Relaxed structures: Na2TlPO4

In Na2TlPO4, every O atom was replaced by S or Se. Each began in the structure of Na2TlPO4, and the atoms and the lattice relaxed within its symmetry.

Na2TlPO4 (I-42m), relaxed in PBEsol (Quantum ESPRESSO):
{"group": "I-42m", "cell": {"a": 5.615, "c": 7.293}, "sites": [["Na", "4d", 0, 0.5, 0.25], ["O", "8i", 0.1603, 0.1603, 0.3771], ["P", "2b", 0, 0, 0.5], ["Tl", "2a", 0, 0, 0]]}

Na2TlPO4 (I-42m), relaxed in BEEF-vdW (VASP):
{"group": "I-42m", "cell": {"a": 5.672, "c": 7.603}, "sites": [["Na", "4d", 0, 0.5, 0.25], ["O", "8i", 0.159, 0.159, 0.381], ["P", "2b", 0, 0, 0.5], ["Tl", "2a", 0, 0, 0]]}

Na2TlPS4 (I-42m), relaxed in BEEF-vdW (VASP):
{"group": "I-42m", "cell": {"a": 7.073, "c": 8.348}, "sites": [["Na", "4d", 0, 0.5, 0.25], ["P", "2b", 0, 0, 0.5], ["S", "8i", 0.1705, 0.1705, 0.3613], ["Tl", "2a", 0, 0, 0]]}

Na2TlPSe4 (I-42m), unstable to distortion according to a learned potential, relaxed in PBEsol (Quantum ESPRESSO):
{"group": "I-42m", "cell": {"a": 7.408, "c": 7.923}, "sites": [["Na", "4d", 0, 0.5, 0.25], ["P", "2b", 0, 0, 0.5], ["Se", "8i", 0.1775, 0.1775, 0.3476], ["Tl", "2a", 0, 0, 0]]}

Na2TlPSe4 (I-42m), unstable to distortion according to a learned potential, relaxed in BEEF-vdW (VASP):
{"group": "I-42m", "cell": {"a": 7.493, "c": 8.523}, "sites": [["Na", "4d", 0, 0.5, 0.25], ["P", "2b", 0, 0, 0.5], ["Se", "8i", 0.1758, 0.1758, 0.3543], ["Tl", "2a", 0, 0, 0]]}
